Relaxed point defects in AlTe (R-3m)

Each is one defect in a periodic cell, named by the atoms that it adds and removes. Nearby atoms may have rearranged, and its site needn't be the most stable one. Unless it was free, the lattice is the bulk crystal's, which may come from another functional.

One Al vacancy (Al23Te24, charge -1), relaxed in r2SCAN+rVV10:
47
Lattice="-8.1899 2.3642 -8.6386 -2.0475 -8.2748 -8.6386 -10.2374 1.1821 8.6386" pbc="T T T"
Te -12.311 -2.367 -11.266
Te -10.215 -5.902 -11.158
Te -6.156 -5.906 -11.171
Te -8.182 -2.39 -11.169
Al -12.293 -4.706 -9.954
Al -16.293 -4.761 -9.933
Al -8.172 -4.729 -9.88
Al -10.283 -1.255 -9.928
Al -16.292 -4.729 -7.422
Al -12.291 -4.702 -7.391
Al -4.153 -4.638 -7.402
Al -10.254 -1.269 -7.418
Al -6.092 -1.283 -7.411
Al -14.311 -1.168 -7.381
Al -8.194 -4.739 -7.316
Te -3.922 -7.171 -6.687
Te -18.604 -3.646 -6.714
Te -8.171 0.195 -6.708
Te -12.253 0.01 -6.161
Te -10.254 -3.57 -6.056
Te -14.316 -3.522 -6.085
Te -8.22 -7.093 -6.037
Te -6.176 -3.566 -6.006
Te -14.294 -1.167 -2.695
Te -10.217 -1.155 -2.63
Te -6.155 -1.203 -2.619
Te -12.246 2.367 -2.648
Te -8.212 -4.735 -2.52
Te -12.295 -4.926 -2.014
Te -1.864 -1.081 -1.998
Te -16.552 2.446 -2.03
Al -12.282 0.009 -1.373
Al -6.15 -3.551 -1.313
Al -10.223 -3.46 -1.279
Al -14.364 -3.447 -1.286
Al -16.304 -0.08 -1.294
Al -8.174 -0.019 -1.307
Al -4.176 -0.009 -1.276
Al -10.195 -3.467 1.23
Al -12.301 0 1.194
Al -4.183 0.026 1.237
Al -8.169 -0.015 1.255
Te -12.284 -2.334 2.493
Te -14.314 1.177 2.493
Te -10.249 1.18 2.455
Te -8.162 -2.357 2.561
Al -10.232 1.185 8.604

One Al vacancy (Al23Te24, charge -3), relaxed in r2SCAN+rVV10:
47
Lattice="-8.1899 2.3642 -8.6386 -2.0475 -8.2748 -8.6386 -10.2374 1.1821 8.6386" pbc="T T T"
Te -10.199 -5.892 -11.181
Te -6.127 -5.911 -11.183
Te -12.306 -2.383 -11.197
Te -8.18 -2.356 -11.186
Al -16.381 -4.787 -9.932
Al -12.278 -4.738 -9.945
Al -8.143 -4.704 -9.929
Al -10.261 -1.165 -9.935
Al -8.184 2.355 -8.633
Al -16.366 -4.691 -7.402
Al -12.267 -4.734 -7.395
Al -8.167 -4.72 -7.37
Al -4.143 -4.731 -7.402
Al -14.308 -1.167 -7.393
Al -10.173 -1.209 -7.403
Al -6.175 -1.23 -7.395
Te -4.041 -7.112 -6.356
Te -18.458 -3.563 -6.331
Te -8.17 0.041 -6.309
Te -12.251 0.015 -6.187
Te -8.217 -7.081 -6.115
Te -10.236 -3.577 -6.117
Te -6.15 -3.559 -6.066
Te -14.289 -3.534 -6.132
Te -14.325 -1.168 -2.625
Te -10.237 -1.15 -2.579
Te -6.18 -1.194 -2.567
Te -12.251 2.361 -2.584
Te -8.219 -4.743 -2.513
Te -2.007 -1.162 -2.371
Te -16.426 2.383 -2.367
Te -12.295 -4.788 -2.345
Al -6.167 -3.558 -1.304
Al -14.297 -3.498 -1.3
Al -10.289 -3.515 -1.288
Al -16.33 0.014 -1.298
Al -12.304 -0.001 -1.331
Al -8.202 0.007 -1.307
Al -4.1 -0.037 -1.305
Al -10.198 -3.553 1.241
Al -12.326 -0.021 1.227
Al -8.187 0.012 1.243
Al -4.097 0.056 1.225
Te -12.286 -2.368 2.483
Te -8.159 -2.336 2.512
Te -14.341 1.186 2.481
Te -10.268 1.165 2.48

One Al vacancy (Al23Te24, charge -2, atomic moments summing to 0.5 μB), relaxed in r2SCAN+rVV10:
47
Lattice="-8.1899 2.3642 -8.6386 -2.0475 -8.2748 -8.6386 -10.2374 1.1821 8.6386" pbc="T T T"
Te -12.327 -2.383 -11.257
Te -10.201 -5.894 -11.165
Te -6.139 -5.908 -11.186
Te -8.178 -2.378 -11.182
Al -12.289 -4.721 -9.954
Al -16.305 -4.777 -9.922
Al -8.148 -4.716 -9.9
Al -10.289 -1.245 -9.937
Al -16.297 -4.706 -7.408
Al -12.282 -4.717 -7.392
Al -4.17 -4.66 -7.4
Al -10.225 -1.273 -7.425
Al -6.115 -1.29 -7.407
Al -14.305 -1.167 -7.384
Al -8.176 -4.732 -7.331
Te -3.965 -7.145 -6.59
Te -18.545 -3.611 -6.598
Te -8.167 0.133 -6.607
Te -12.24 0.016 -6.191
Te -8.227 -7.088 -6.056
Te -10.248 -3.588 -6.07
Te -14.288 -3.519 -6.084
Te -6.174 -3.567 -5.994
Te -14.298 -1.163 -2.704
Te -6.179 -1.206 -2.614
Te -10.224 -1.139 -2.623
Te -12.239 2.361 -2.64
Te -8.23 -4.742 -2.504
Te -12.301 -4.865 -2.083
Te -1.919 -1.115 -2.093
Te -16.504 2.417 -2.104
Al -12.297 0.005 -1.367
Al -6.165 -3.557 -1.313
Al -10.245 -3.454 -1.27
Al -14.352 -3.439 -1.288
Al -16.299 -0.068 -1.295
Al -8.186 -0.008 -1.308
Al -4.169 -0.019 -1.291
Al -10.178 -3.481 1.241
Al -12.319 -0.011 1.201
Al -4.163 0.05 1.224
Al -8.177 -0.002 1.254
Te -12.289 -2.348 2.484
Te -14.327 1.182 2.485
Te -10.266 1.169 2.464
Te -8.143 -2.338 2.559
Al -10.233 1.182 8.616

One Te vacancy (Al24Te23, charge -2), loosely relaxed in r2SCAN+rVV10:
47
Lattice="-8.1899 2.3642 -8.6386 -2.0475 -8.2748 -8.6386 -10.2374 1.1821 8.6386" pbc="T T T"
Al -10.246 -5.898 -16.012
Te -6.026 -6.002 -11.178
Te -12.231 -2.598 -11.121
Te -8.209 -2.627 -11.075
Al -12.169 -5.174 -9.959
Al -8.281 -5.198 -9.925
Al -16.421 -4.735 -9.906
Al -10.229 -1.341 -9.91
Al -14.307 -1.155 -7.486
Al -12.336 -4.762 -7.423
Al -8.104 -4.779 -7.385
Al -16.388 -4.697 -7.362
Al -10.232 -1.227 -7.371
Al -4.102 -4.724 -7.31
Al -6.142 -1.214 -7.317
Te -10.23 -3.598 -6.158
Te -4.094 -7.11 -6.08
Te -18.44 -3.508 -6.112
Te -14.355 -3.476 -6.133
Te -12.28 -0.028 -6.127
Te -8.199 0.01 -6.107
Te -8.158 -7.106 -6.025
Te -6.118 -3.54 -6.001
Te -12.274 -4.726 -2.516
Te -8.205 -4.731 -2.525
Te -2.05 -1.306 -2.492
Te -14.339 -1.233 -2.463
Te -6.208 -1.076 -2.481
Te -16.427 2.267 -2.459
Te -12.398 2.321 -2.535
Te -10.12 -1.007 -2.358
Al -6.084 -3.528 -1.386
Al -10.224 -3.443 -1.321
Al -4.108 -0.077 -1.284
Al -12.278 -0.007 -1.252
Al -8.186 1.286 -1.348
Al -14.33 -3.598 -1.225
Al -16.442 -0.142 -1.223
Al -8.185 0.306 1.054
Al -10.258 -3.517 1.207
Al -12.267 0.047 1.297
Al -4.114 -0.004 1.277
Te -8.178 -2.185 2.223
Te -12.272 -2.347 2.537
Te -14.347 1.216 2.541
Te -10.253 1.202 2.612
Al -10.271 1.158 7.359

One Te vacancy (Al24Te23, charge -4), loosely relaxed in r2SCAN+rVV10:
47
Lattice="-8.1899 2.3642 -8.6386 -2.0475 -8.2748 -8.6386 -10.2374 1.1821 8.6386" pbc="T T T"
Al -10.231 -5.902 -15.97
Te -12.397 -2.246 -11.192
Te -6.313 -5.841 -11.038
Te -8.279 -2.39 -11.032
Al -11.162 -5.382 -10.573
Al -16.454 -4.776 -9.995
Al -10.38 -1.205 -9.928
Al -8.725 -4.964 -9.792
Al -11.574 -5.123 -8.034
Al -16.369 -4.733 -7.475
Al -14.318 -1.183 -7.506
Al -10.279 -1.253 -7.381
Al -8.068 -4.69 -7.346
Al -6.123 -1.163 -7.307
Al -4.141 -4.673 -7.234
Te -14.037 -3.706 -6.757
Te -4.107 -7.101 -6.071
Te -18.393 -3.582 -6.07
Te -10.221 -3.587 -6.117
Te -12.309 -0.03 -6.109
Te -8.238 0.004 -6.111
Te -8.172 -7.093 -6.01
Te -16.305 -0.188 -5.991
Te -6.088 -3.434 -5.9
Te -8.272 -4.688 -2.489
Te -6.327 -0.913 -2.539
Te -16.526 2.358 -2.533
Te -12.401 -4.664 -2.369
Te -14.403 -1.177 -2.418
Te -10.237 -1.129 -2.4
Te -2.151 -1.124 -2.438
Te -12.295 2.396 -2.403
Al -6.176 -3.331 -1.402
Al -12.308 0.064 -1.251
Al -10.271 -3.474 -1.214
Al -16.5 0 -1.223
Al -4.238 0.062 -1.238
Al -14.524 -3.513 -1.141
Al -8.282 0.587 -1.144
Al -10.194 -3.568 1.332
Al -8.132 -0.144 1.291
Al -12.212 0.013 1.288
Al -4.152 0.001 1.319
Te -14.288 1.228 2.529
Te -10.159 1.167 2.517
Te -12.245 -2.364 2.575
Al -10.325 1.206 7.408

One Te vacancy (Al24Te23, charge -1, atomic moments summing to 0.3 μB), relaxed in r2SCAN+rVV10:
47
Lattice="-8.1899 2.3642 -8.6386 -2.0475 -8.2748 -8.6386 -10.2374 1.1821 8.6386" pbc="T T T"
Al -10.236 -5.904 -16.029
Te -6.11 -5.972 -11.164
Te -12.233 -2.552 -11.112
Te -8.229 -2.602 -11.097
Al -12.099 -5.082 -9.923
Al -8.392 -5.143 -9.943
Al -16.41 -4.724 -9.924
Al -10.222 -1.29 -9.911
Al -14.306 -1.156 -7.453
Al -12.28 -4.797 -7.371
Al -8.198 -4.82 -7.387
Al -4.087 -4.752 -7.352
Al -16.402 -4.725 -7.38
Al -10.222 -1.21 -7.371
Al -6.153 -1.2 -7.365
Te -14.336 -3.519 -6.184
Te -4.076 -7.115 -6.085
Te -10.229 -3.577 -6.125
Te -6.155 -3.572 -6.132
Te -18.436 -3.523 -6.118
Te -12.273 -0.03 -6.118
Te -8.187 0.013 -6.112
Te -8.149 -7.117 -6.015
Te -12.264 -4.696 -2.536
Te -8.203 -4.704 -2.531
Te -2.044 -1.265 -2.504
Te -14.319 -1.213 -2.502
Te -6.229 -1.032 -2.455
Te -16.404 2.292 -2.52
Te -12.311 2.356 -2.506
Te -10.108 -0.96 -2.382
Al -14.338 -3.579 -1.261
Al -6.114 -3.503 -1.349
Al -10.212 -3.429 -1.299
Al -16.422 -0.109 -1.27
Al -4.093 -0.048 -1.271
Al -8.197 0.995 -1.3
Al -12.285 0.013 -1.245
Al -10.264 -3.524 1.234
Al -8.181 0.217 1.167
Al -12.28 0.025 1.305
Al -4.091 -0.012 1.286
Te -8.184 -2.246 2.318
Te -12.294 -2.361 2.542
Te -14.361 1.193 2.535
Te -10.257 1.175 2.633
Al -10.238 1.18 7.338

One Te vacancy (Al24Te23, charge -3, atomic moments summing to 0.3 μB), relaxed in r2SCAN+rVV10:
47
Lattice="-8.1899 2.3642 -8.6386 -2.0475 -8.2748 -8.6386 -10.2374 1.1821 8.6386" pbc="T T T"
Al -10.238 -5.916 -15.988
Te -12.181 -2.614 -11.159
Te -6.1 -6.011 -11.13
Te -8.195 -2.546 -11.099
Al -8.365 -5.07 -9.899
Al -12.152 -5.046 -9.862
Al -16.391 -4.752 -9.868
Al -10.229 -1.326 -9.9
Al -14.318 -1.196 -7.479
Al -12.383 -4.687 -7.359
Al -8.103 -4.732 -7.39
Al -10.235 -1.233 -7.352
Al -16.371 -4.694 -7.319
Al -4.093 -4.734 -7.328
Al -6.133 -1.225 -7.292
Te -8.184 -7.093 -6.091
Te -4.095 -7.12 -6.089
Te -10.23 -3.574 -6.101
Te -18.445 -3.519 -6.085
Te -12.293 -0.023 -6.134
Te -8.194 -0.003 -6.081
Te -6.077 -3.544 -5.986
Te -14.414 -3.442 -6.007
Te -12.31 -4.807 -2.526
Te -8.193 -4.763 -2.486
Te -6.106 -1.282 -2.536
Te -2.022 -1.297 -2.466
Te -12.363 2.316 -2.473
Te -14.357 -1.23 -2.449
Te -10.161 -1.13 -2.398
Te -16.398 2.263 -2.433
Al -8.246 1.508 -1.504
Al -6.007 -3.612 -1.379
Al -10.28 -3.507 -1.338
Al -12.244 -0.053 -1.259
Al -4.148 -0.125 -1.297
Al -14.352 -3.623 -1.245
Al -16.439 -0.133 -1.198
Al -8.192 0.421 0.865
Al -10.243 -3.544 1.188
Al -12.257 0.042 1.285
Al -4.123 -0.004 1.256
Te -8.179 -2.129 2.117
Te -12.252 -2.362 2.518
Te -14.331 1.205 2.554
Te -10.24 1.216 2.571
Al -10.251 1.121 7.388

One interstitial Al atom (Al25Te24, charge +3), relaxed in r2SCAN+rVV10:
49
Lattice="-8.1899 2.3642 -8.6386 -2.0475 -8.2748 -8.6386 -10.2374 1.1821 8.6386" pbc="T T T"
Al -10.222 -5.896 -15.933
Te -10.243 -5.915 -11.175
Te -6.148 -5.931 -11.18
Te -12.288 -2.356 -11.164
Te -8.21 -2.362 -11.17
Al -12.304 -4.756 -9.959
Al -16.347 -4.758 -9.913
Al -8.196 -4.735 -9.918
Al -10.246 -1.376 -9.796
Al -8.242 -4.766 -7.36
Al -4.265 -4.768 -7.366
Al -16.337 -4.604 -7.354
Al -12.325 -4.6 -7.393
Al -6.249 -1.312 -7.358
Al -10.237 -1.202 -7.252
Al -14.288 -1.149 -7.312
Te -4.084 -7.07 -6.06
Te -10.265 -3.598 -6.051
Te -8.158 0.004 -6.066
Te -8.257 -7.097 -6.047
Te -6.22 -3.594 -6.017
Te -18.406 -3.527 -6.045
Te -14.318 -3.516 -6.039
Te -12.266 0.014 -6.02
Te -10.178 -1.223 -2.665
Te -12.294 2.441 -2.668
Te -14.422 -1.238 -2.636
Te -12.285 -4.717 -2.532
Te -6.14 -1.194 -2.534
Te -16.365 2.355 -2.509
Te -8.183 -4.729 -2.449
Te -2.045 -1.182 -2.165
Al -12.295 -0.001 -1.671
Al -14.344 -3.545 -1.29
Al -10.249 -3.508 -1.289
Al -16.379 -0.021 -1.28
Al -8.22 -0.006 -1.319
Al -12.116 -6.988 -1.187
Al -6.126 -3.534 -1.223
Al -4.273 0.087 -1.164
Al -12.309 -0.003 0.829
Al -8.11 -0.101 1.247
Al -10.111 -3.57 1.27
Al -4.12 0.009 1.382
Te -12.31 -2.272 2.345
Te -10.349 1.124 2.342
Te -14.26 1.121 2.371
Te -8.168 -2.366 2.603
Al -12.299 -0.018 3.84

One interstitial Al atom (Al25Te24, charge -1), relaxed in r2SCAN+rVV10:
49
Lattice="-8.1899 2.3642 -8.6386 -2.0475 -8.2748 -8.6386 -10.2374 1.1821 8.6386" pbc="T T T"
Al -10.238 -5.895 -16.078
Te -10.262 -5.95 -11.279
Te -6.254 -5.988 -11.196
Te -8.32 -2.438 -11.186
Te -12.386 -2.498 -11.068
Al -12.322 -5.021 -9.861
Al -16.424 -4.812 -9.884
Al -8.282 -4.789 -9.924
Al -10.354 -1.246 -9.915
Al -4.113 -4.422 -7.473
Al -5.916 -1.296 -7.465
Al -8.218 -4.738 -7.368
Al -14.319 -1.179 -7.353
Al -10.222 -1.175 -7.387
Al -16.384 -4.756 -7.345
Al -12.244 -4.832 -7.315
Te -4.074 -6.977 -6.295
Te -8.11 -0.002 -6.268
Te -18.438 -3.538 -6.154
Te -8.167 -7.084 -6.107
Te -14.323 -3.57 -6.135
Te -6.2 -3.55 -6.078
Te -10.224 -3.52 -6.092
Te -12.255 0.025 -6.12
Te -14.502 -1.244 -2.811
Te -10.336 -1.25 -2.599
Te -16.434 2.344 -2.556
Te -12.34 -4.73 -2.536
Te -6.261 -1.231 -2.466
Te -2.129 -1.236 -2.531
Te -12.404 2.264 -2.535
Te -8.269 -4.788 -2.449
Al -14.455 -3.54 -1.417
Al -16.476 -0.065 -1.405
Al -10.31 -3.529 -1.259
Al -4.195 -0.075 -1.285
Al -6.199 -3.588 -1.243
Al -8.419 0.056 -1.243
Al -11.182 0.591 -0.777
Al -13.875 -0.872 -0.241
Al -4.088 0.02 1.242
Al -10.25 -3.518 1.284
Al -8.251 0.057 1.306
Al -12.127 0.079 1.573
Te -8.19 -2.357 2.523
Te -12.248 -2.377 2.637
Te -14.322 1.22 2.652
Te -10.091 1.25 2.869
Al -10.3 1.161 7.312

One interstitial Al atom (Al25Te24, charge -3), relaxed in r2SCAN+rVV10:
49
Lattice="-8.1899 2.3642 -8.6386 -2.0475 -8.2748 -8.6386 -10.2374 1.1821 8.6386" pbc="T T T"
Al -10.272 -5.927 -16.011
Te -10.259 -5.907 -11.226
Te -8.36 -2.472 -11.151
Te -6.223 -6.03 -11.076
Te -12.404 -2.424 -11.025
Al -12.342 -4.932 -9.871
Al -8.263 -4.79 -9.869
Al -10.342 -1.248 -9.853
Al -4.077 -3.691 -7.632
Al -16.38 -4.819 -7.374
Al -5.95 -1.256 -7.409
Al -12.26 -4.823 -7.324
Al -8.161 -4.744 -7.32
Al -10.205 -1.184 -7.316
Al -14.294 -1.147 -7.327
Te -4.068 -6.978 -6.329
Te -14.347 -3.57 -6.155
Te -18.41 -3.544 -6.194
Te -8.157 -7.102 -6.075
Te -10.217 -3.561 -6.071
Te -8.123 -0.008 -6.149
Te -6.192 -3.531 -6
Te -12.244 -0.016 -6.024
Te -14.566 -1.303 -2.796
Te -12.279 2.316 -2.667
Te -10.315 -1.271 -2.61
Te -16.469 2.313 -2.61
Te -12.347 -4.743 -2.433
Te -6.283 -1.211 -2.438
Te -2.105 -1.236 -2.445
Te -8.279 -4.928 -2.122
Al -16.499 -0.03 -1.356
Al -14.439 -3.521 -1.306
Al -6.272 -3.563 -1.204
Al -10.269 -3.52 -1.233
Al -4.213 -0.128 -1.201
Al -8.447 0.069 -1.22
Al -14.342 2.266 -0.963
Al -11.151 0.638 -0.825
Al -13.964 -0.243 -0.395
Al -10.3 -3.49 1.295
Al -4.035 -0.022 1.323
Al -8.237 0.053 1.325
Al -12.19 0.041 1.556
Te -8.205 -2.357 2.539
Te -12.252 -2.358 2.716
Te -14.32 1.18 2.794
Te -10.121 1.259 2.832
Al -10.235 1.134 7.381

One interstitial Al atom (Al25Te24, charge +2, atomic moments summing to 0.5 μB), relaxed in r2SCAN+rVV10:
49
Lattice="-8.1899 2.3642 -8.6386 -2.0475 -8.2748 -8.6386 -10.2374 1.1821 8.6386" pbc="T T T"
Al -10.177 -5.868 -15.879
Te -10.239 -5.911 -11.189
Te -6.167 -5.948 -11.199
Te -8.233 -2.363 -11.191
Te -12.272 -2.337 -11.174
Al -16.366 -4.719 -9.958
Al -12.297 -4.737 -9.967
Al -8.197 -4.733 -9.923
Al -10.243 -1.391 -9.754
Al -8.23 -4.755 -7.356
Al -4.223 -4.773 -7.407
Al -16.36 -4.617 -7.4
Al -12.299 -4.634 -7.408
Al -6.235 -1.272 -7.399
Al -14.321 -1.168 -7.347
Al -10.239 -1.238 -7.228
Te -4.095 -7.071 -6.072
Te -6.183 -3.572 -6.071
Te -14.321 -3.534 -6.085
Te -12.292 -0.004 -6.057
Te -8.163 0.001 -6.074
Te -8.277 -7.077 -6.019
Te -10.26 -3.622 -6.024
Te -18.357 -3.508 -6.007
Te -8.168 -4.722 -2.561
Te -14.414 -1.23 -2.641
Te -10.188 -1.214 -2.641
Te -6.12 -1.189 -2.553
Te -12.293 2.424 -2.646
Te -12.29 -4.737 -2.541
Te -16.393 2.364 -2.528
Te -2.037 -1.164 -1.902
Al -12.303 -0.007 -1.599
Al -14.36 -3.558 -1.318
Al -10.219 -3.542 -1.33
Al -6.144 -3.541 -1.263
Al -16.399 -0.02 -1.31
Al -8.196 -0.007 -1.329
Al -12.079 -6.963 -1.12
Al -4.299 0.103 -1.12
Al -12.307 -0.009 0.902
Al -10.124 -3.597 1.225
Al -8.12 -0.067 1.23
Al -4.157 0.025 1.408
Te -12.293 -2.334 2.301
Te -10.316 1.14 2.335
Te -14.3 1.151 2.336
Te -8.184 -2.363 2.562
Al -12.322 -0.045 3.99

One interstitial Al atom (Al25Te24, charge -2, atomic moments summing to 0.3 μB), loosely relaxed in r2SCAN+rVV10:
49
Lattice="-8.1899 2.3642 -8.6386 -2.0475 -8.2748 -8.6386 -10.2374 1.1821 8.6386" pbc="T T T"
Al -10.279 -5.902 -16.016
Te -10.271 -5.923 -11.187
Te -6.225 -6.028 -11.116
Te -8.341 -2.458 -11.129
Te -12.38 -2.409 -11.051
Al -12.345 -4.85 -9.875
Al -8.239 -4.795 -9.868
Al -10.332 -1.22 -9.854
Al -4.083 -3.77 -7.618
Al -16.384 -4.81 -7.36
Al -5.946 -1.273 -7.381
Al -12.286 -4.808 -7.31
Al -8.162 -4.746 -7.324
Al -10.221 -1.179 -7.321
Al -14.286 -1.135 -7.32
Te -4.076 -6.971 -6.312
Te -18.417 -3.546 -6.178
Te -8.109 -0.011 -6.194
Te -8.174 -7.117 -6.106
Te -14.357 -3.555 -6.143
Te -10.228 -3.557 -6.09
Te -6.193 -3.545 -5.991
Te -12.239 -0.007 -6.013
Te -14.55 -1.299 -2.806
Te -12.243 2.32 -2.651
Te -10.295 -1.257 -2.582
Te -16.456 2.321 -2.605
Te -12.345 -4.731 -2.457
Te -2.09 -1.223 -2.467
Te -6.26 -1.219 -2.448
Te -8.275 -4.935 -2.104
Al -16.484 -0.026 -1.389
Al -14.448 -3.527 -1.328
Al -6.258 -3.575 -1.198
Al -10.28 -3.539 -1.217
Al -4.185 -0.11 -1.211
Al -8.361 0.015 -1.242
Al -14.328 2.29 -0.958
Al -11.264 0.569 -0.847
Al -14.016 -0.272 -0.376
Al -10.303 -3.499 1.306
Al -8.267 0.047 1.326
Al -4.032 -0.023 1.315
Al -12.207 0.04 1.589
Te -8.21 -2.35 2.533
Te -12.257 -2.36 2.722
Te -14.33 1.177 2.801
Te -10.132 1.264 2.829
Al -10.235 1.158 7.377

One interstitial Al atom (Al25Te24, charge -4, atomic moments summing to 0.3 μB), loosely relaxed in r2SCAN+rVV10:
49
Lattice="-8.1899 2.3642 -8.6386 -2.0475 -8.2748 -8.6386 -10.2374 1.1821 8.6386" pbc="T T T"
Al -10.267 -5.958 -16.021
Te -10.276 -5.881 -11.209
Te -6.224 -6.036 -11.086
Te -8.324 -2.438 -11.118
Te -12.406 -2.381 -10.946
Al -12.421 -4.999 -9.866
Al -8.258 -4.777 -9.884
Al -10.323 -1.207 -9.836
Al -3.997 -3.7 -7.624
Al -16.288 -4.858 -7.46
Al -5.941 -1.235 -7.403
Al -12.306 -4.822 -7.332
Al -8.17 -4.742 -7.348
Al -10.184 -1.164 -7.299
Al -14.332 -1.123 -7.296
Te -4.089 -7.031 -6.367
Te -18.358 -3.59 -6.298
Te -8.225 -7.135 -6.2
Te -10.216 -3.555 -6.09
Te -14.36 -3.546 -6.133
Te -8.11 -0.002 -6.102
Te -6.176 -3.538 -6.049
Te -12.254 -0.02 -6.022
Te -12.283 2.556 -2.897
Te -14.553 -1.343 -2.775
Te -10.416 -1.174 -2.624
Te -16.401 2.306 -2.574
Te -6.319 -1.196 -2.451
Te -2.082 -1.219 -2.474
Te -12.326 -4.748 -2.415
Te -8.348 -4.835 -1.991
Al -14.427 -3.555 -1.286
Al -16.422 -0.029 -1.325
Al -8.514 0.082 -1.25
Al -6.28 -3.514 -1.166
Al -10.348 -3.385 -1.181
Al -4.218 -0.144 -1.235
Al -14.121 2.218 -1.045
Al -11.26 0.691 -0.763
Al -13.841 -0.261 -0.353
Al -10.372 -3.437 1.342
Al -4.063 -0.058 1.286
Al -8.427 0.02 1.281
Al -12.014 -0.236 1.592
Te -8.255 -2.337 2.57
Te -14.224 1.12 2.705
Te -12.329 -2.559 2.907
Te -10.134 1.302 2.89
Al -10.2 1.113 7.378

One interstitial Te atom (Al24Te25, charge +2, atomic moments summing to 1.1 μB), relaxed in r2SCAN+rVV10:
49
Lattice="-8.1899 2.3642 -8.6386 -2.0475 -8.2748 -8.6386 -10.2374 1.1821 8.6386" pbc="T T T"
Al -10.195 -5.884 -15.89
Te -6.19 -5.988 -11.27
Te -8.284 -2.373 -11.257
Te -10.302 -5.952 -11.22
Te -12.282 -2.338 -10.843
Al -8.228 -4.758 -10.032
Al -16.371 -4.727 -9.988
Al -12.3 -4.853 -9.868
Al -10.132 -1.211 -9.723
Al -6.251 -1.155 -7.556
Al -8.339 -4.819 -7.474
Al -4.095 -4.83 -7.542
Al -16.366 -4.609 -7.412
Al -12.292 -4.731 -7.293
Al -14.355 -1.166 -7.201
Al -10.179 -1.189 -7.198
Te -6.198 -3.584 -6.445
Te -8.236 -7.073 -6.067
Te -14.338 -3.57 -6.05
Te -18.36 -3.506 -6.06
Te -12.262 0.022 -6.052
Te -4.048 -7.022 -6.016
Te -10.23 -3.593 -6.05
Te -8.1 0.007 -6.022
Te -4.095 -2.367 -4.32
Te -12.234 -4.75 -2.577
Te -8.113 -4.722 -2.596
Te -14.359 -1.211 -2.589
Te -10.205 -1.204 -2.635
Te -16.384 2.405 -2.592
Te -12.281 2.385 -2.594
Te -6.188 -1.158 -2.204
Te -1.987 -1.148 -2.2
Al -14.359 -3.617 -1.428
Al -10.181 -3.551 -1.372
Al -16.44 0.002 -1.442
Al -12.266 -0.019 -1.443
Al -12.132 -7.005 -1.17
Al -8.351 0.048 -1.191
Al -6.244 -3.572 -1.085
Al -4.09 0.097 -1.102
Al -12.183 0.025 1.08
Al -10.075 -3.596 1.186
Al -8.243 0.004 1.367
Al -4.068 0.062 1.422
Te -12.237 -2.388 2.199
Te -14.336 1.15 2.202
Te -8.223 -2.343 2.63
Te -10.312 1.174 2.592

One interstitial Te atom (Al24Te25, charge -2), relaxed in r2SCAN+rVV10:
49
Lattice="-8.1899 2.3642 -8.6386 -2.0475 -8.2748 -8.6386 -10.2374 1.1821 8.6386" pbc="T T T"
Al -10.216 -5.907 -15.918
Te -5.857 -5.937 -11.517
Te -8.088 -2.09 -11.491
Te -10.255 -5.9 -11.315
Te -12.169 -2.365 -11.068
Al -8.018 -4.627 -10.702
Al -16.289 -4.603 -9.904
Al -10.064 -1.263 -9.854
Al -12.122 -4.704 -9.761
Te -7.313 -4.246 -8.304
Al -9.419 -5.45 -7.445
Al -16.273 -4.576 -7.383
Al -14.25 -1.111 -7.408
Al -4.173 -4.608 -7.266
Al -10.067 -1.345 -7.302
Al -6.054 -1.312 -7.266
Al -12.079 -4.761 -7.217
Te -12.14 0.085 -6.333
Te -4.061 -7.021 -6.073
Te -18.37 -3.512 -6.106
Te -14.246 -3.434 -6.148
Te -8.1 -0.02 -6.078
Te -8.126 -7.254 -5.741
Te -10.325 -3.437 -5.708
Te -5.574 -3.219 -5.549
Te -8.076 -4.664 -2.626
Te -14.237 -1.134 -2.469
Te -10.128 -1.123 -2.465
Te -6.086 -1.054 -2.454
Te -12.224 -4.683 -2.394
Te -16.311 2.407 -2.386
Te -12.165 2.417 -2.415
Te -2.025 -1.169 -2.308
Al -10.09 -3.529 -1.273
Al -6.072 -3.477 -1.294
Al -14.363 -3.501 -1.192
Al -16.34 -0.043 -1.196
Al -12.179 0.04 -1.209
Al -4.071 0.214 -1.238
Al -8.109 0.146 -1.149
Al -10.064 -3.528 1.255
Al -12.182 0.036 1.316
Al -4.13 0.223 1.314
Al -8.135 0.2 1.403
Te -12.127 -2.37 2.42
Te -14.236 1.321 2.395
Te -8.073 -2.33 2.5
Te -10.247 1.18 2.725
Al -10.175 1.225 7.477

One interstitial Te atom (Al24Te25, charge -4), relaxed in r2SCAN+rVV10:
49
Lattice="-8.1899 2.3642 -8.6386 -2.0475 -8.2748 -8.6386 -10.2374 1.1821 8.6386" pbc="T T T"
Al -10.133 -5.662 -15.901
Te -10.296 -5.937 -11.09
Te -8.212 -2.305 -11.107
Te -6.162 -5.814 -10.958
Te -12.331 -2.368 -10.965
Al -8.295 -4.665 -9.871
Al -12.329 -4.779 -9.795
Al -10.254 -1.135 -9.827
Al -17.191 -3.866 -9.602
Al -8.319 -4.677 -7.353
Al -14.642 -1.198 -7.381
Al -6.177 -1.06 -7.374
Al -12.273 -4.782 -7.284
Al -16.52 -4.67 -7.318
Al -10.272 -1.16 -7.311
Al -3.964 -4.574 -7.156
Te -8.283 -7.063 -6.154
Te -14.355 -3.554 -6.167
Te -6.281 -3.466 -6.211
Te -12.38 -0.013 -6.186
Te -8.225 0.134 -6.16
Te -4.138 -7.031 -6.051
Te -10.294 -3.515 -6.003
Te -18.399 -3.604 -5.683
Te -2.581 -3.231 -5.373
Te -8.042 -4.623 -2.88
Te -12.613 -4.69 -2.813
Te -10.308 -1.043 -2.719
Te -16.369 2.449 -2.611
Te -6.143 -1.094 -2.511
Te -14.345 -1.12 -2.382
Te -1.936 -1.073 -2.14
Te -12.46 2.487 -2.094
Al -10.323 -3.799 -1.775
Al -6.262 -3.467 -1.267
Al -8.31 -0.09 -1.26
Al -16.401 0.179 -1.267
Al -12.235 0.045 -1.151
Al -4.095 0.035 -1.19
Al -11.609 -6.435 -1.076
Al -14.27 -3.453 -1.081
Te -11.208 -2.917 0.454
Al -9.132 -4.295 1.093
Al -8.292 -0.146 1.334
Al -4.136 0.034 1.322
Al -12.307 -0.229 1.402
Te -14.339 1.246 2.471
Te -10.278 1.128 2.598
Te -8.111 -2.271 2.892
